Relaxed structures: Pm-3m AuZn(111) on Pnnm InS(010)

2 cells of AuZn(111) on 2 of InS(010), with [10-1] along [100]; the film is strained by +2.8% and +1.1% in the plane and −1.1% along its normal. The learned potential PET-MAD placed the film on the substrate, for up to three pairs of terminations. DFT then relaxed up to 6 Å on each side of the interface, with the rest of the substrate held and the rest of the film rigid, and the same atoms of each slab alone.

The interface (14 Au, 20 In, 20 S and 14 Zn atoms), relaxed in r2SCAN+rVV10:
68
Lattice="0 4.4877 0 -7.9088 0 0 0 0 51.2" pbc="T T F"
S -5.947 1.84 6.519
S -1.993 1.84 6.519
In -3.974 0.785 7.503
In -0.019 0.785 7.503
In -7.908 3.924 9.931
In -3.953 3.924 9.931
S -5.932 2.329 10.266
S -1.977 2.329 10.266
S -3.954 0.085 12.363
S 0 0.085 12.363
In -5.932 1.684 12.723
In -1.977 1.684 12.723
In -5.932 2.804 15.274
In -1.977 2.804 15.274
S -3.954 4.403 15.634
S 0 4.403 15.634
S -5.932 2.159 17.713
S -1.977 2.159 17.713
In -3.954 0.56 18.073
In 0 0.56 18.073
In -3.954 3.928 20.624
In 0 3.928 20.624
S -5.932 2.328 20.984
S -1.977 2.328 20.984
S -3.954 0.085 23.063
S 0 0.085 23.063
In -5.932 1.684 23.423
In -1.977 1.684 23.423
In -5.932 2.804 25.974
In -1.977 2.804 25.974
S -3.954 4.403 26.334
S 0 4.403 26.334
S -5.924 2.16 28.397
S -1.976 2.158 28.414
In -3.95 0.549 28.789
In -7.903 0.552 28.783
In -3.946 3.973 31.426
S -5.952 2.313 31.538
In -7.862 4.131 31.462
S -1.914 2.344 31.616
Zn -5.509 1.476 33.576
Zn -1.62 2.989 33.742
Au -0.164 0.677 34.097
Au -4.203 3.831 34.211
Zn -7.133 3.049 35.183
Zn -3.259 1.516 35.259
Au -5.929 0.897 36.14
Au -1.977 3.748 36.169
Zn -0.609 1.352 36.87
Zn -4.582 3.299 36.933
Au -3.202 1.214 37.942
Au -7.192 3.461 37.914
Zn -5.782 1.211 38.744
Zn -1.827 3.455 38.744
Au -0.509 1.211 39.64
Au -4.464 3.455 39.64
Zn -3.123 1.213 40.616
Zn -7.078 3.457 40.616
Au -5.74 1.209 41.468
Au -1.785 3.453 41.468
Zn -0.437 1.21 42.189
Zn -4.392 3.454 42.189
Au -3.039 1.211 43.413
Au -6.994 3.455 43.413
Zn -5.685 1.213 44.291
Zn -1.731 3.457 44.291
Au -0.405 1.212 44.703
Au -4.359 3.456 44.703

The strained slab of Pm-3m AuZn(111) alone (14 Au and 14 Zn atoms), relaxed in r2SCAN+rVV10:
28
Lattice="0 4.4877 0 -7.9088 0 0 0 0 24" pbc="T T F"
Zn -7.055 1.182 6.618
Zn -3.101 3.426 6.618
Zn -4.316 1.182 6.719
Zn -0.362 3.426 6.719
Au -1.729 1.184 6.92
Au -5.684 3.428 6.92
Au -5.822 1.193 8.954
Au -1.869 3.437 8.954
Zn -0.54 1.194 9.563
Zn -4.495 3.438 9.563
Au -3.183 1.197 10.482
Au -7.137 3.441 10.483
Zn -5.829 1.201 11.45
Zn -1.875 3.445 11.45
Au -0.557 1.201 12.346
Au -4.511 3.445 12.346
Zn -3.171 1.204 13.322
Zn -7.125 3.447 13.322
Au -5.787 1.2 14.174
Au -1.833 3.443 14.174
Zn -0.485 1.2 14.895
Zn -4.439 3.444 14.895
Au -3.087 1.201 16.119
Au -7.041 3.445 16.119
Zn -5.733 1.203 16.998
Zn -1.778 3.447 16.998
Au -0.452 1.202 17.41
Au -4.407 3.446 17.41

The interface (14 Au, 20 In, 20 S and 14 Zn atoms), relaxed in r2SCAN+rVV10:
68
Lattice="0 4.4877 0 -7.9088 0 0 0 0 51.2" pbc="T T F"
S -5.947 1.84 6.555
S -1.993 1.84 6.555
In -3.974 0.785 7.539
In -0.019 0.785 7.539
In -7.908 3.924 9.966
In -3.953 3.924 9.966
S -5.932 2.329 10.302
S -1.977 2.329 10.302
S -3.954 0.085 12.399
S 0 0.085 12.399
In -5.932 1.684 12.759
In -1.977 1.684 12.759
In -5.932 2.804 15.31
In -1.977 2.804 15.31
S -3.954 4.403 15.67
S 0 4.403 15.67
S -5.932 2.159 17.749
S -1.977 2.159 17.749
In -3.954 0.56 18.109
In 0 0.56 18.109
In -3.954 3.928 20.66
In 0 3.928 20.66
S -5.932 2.328 21.02
S -1.977 2.328 21.02
S -3.954 0.085 23.099
S 0 0.085 23.099
In -5.932 1.684 23.459
In -1.977 1.684 23.459
In -5.932 2.804 26.009
In -1.977 2.804 26.009
S -3.954 4.403 26.37
S 0 4.403 26.37
S -5.951 2.183 28.468
S -1.951 2.18 28.455
In -3.951 0.638 28.766
In -7.904 0.503 28.852
In -3.971 4.047 31.324
In -7.899 4.008 31.527
S -1.993 2.366 31.768
S -5.866 2.384 31.895
Au -7.167 0.835 33.843
Au -3.039 3.677 33.919
Zn -1.767 1.399 34.013
Zn -5.687 3.189 34.178
Au -4.377 1.138 35.247
Au -0.282 3.153 35.411
Zn -6.797 0.973 36.365
Zn -2.797 3.035 36.371
Au -1.461 0.785 37.148
Au -5.397 3.223 37.073
Zn -4.033 0.896 38.026
Zn -0.053 3.096 38.093
Au -6.611 0.88 38.926
Au -2.657 3.124 38.926
Zn -1.339 0.88 39.822
Zn -5.293 3.124 39.822
Au -3.969 0.859 40.79
Au -0.015 3.103 40.79
Zn -6.611 0.854 41.727
Zn -2.656 3.097 41.727
Au -1.365 0.849 42.336
Au -5.32 3.093 42.336
Au -5.475 0.85 44.332
Au -1.521 3.094 44.332
Zn -2.869 0.852 44.618
Zn -6.824 3.095 44.618
Zn -0.154 0.852 44.698
Zn -4.109 3.095 44.698

The strained slab of Pm-3m AuZn(111) alone (14 Au and 14 Zn atoms), relaxed in r2SCAN+rVV10:
28
Lattice="0 4.4877 0 -7.9088 0 0 0 0 24" pbc="T T F"
Au -7.026 0.908 6.631
Au -3.071 3.152 6.63
Zn -1.736 0.911 7.013
Zn -5.691 3.154 7.013
Au -4.351 0.913 7.893
Au -0.397 3.157 7.896
Zn -6.871 0.944 9.118
Zn -2.919 3.19 9.118
Au -1.547 0.95 9.839
Au -5.502 3.192 9.841
Zn -4.134 0.955 10.712
Zn -0.181 3.2 10.713
Au -6.708 0.958 11.636
Au -2.754 3.202 11.636
Zn -1.435 0.958 12.533
Zn -5.39 3.202 12.533
Au -4.066 0.937 13.5
Au -0.111 3.181 13.5
Zn -6.707 0.931 14.438
Zn -2.753 3.175 14.438
Au -1.462 0.927 15.046
Au -5.416 3.171 15.046
Au -5.572 0.928 17.043
Au -1.617 3.172 17.043
Zn -2.966 0.929 17.329
Zn -6.92 3.173 17.329
Zn -0.251 0.929 17.408
Zn -4.205 3.173 17.408
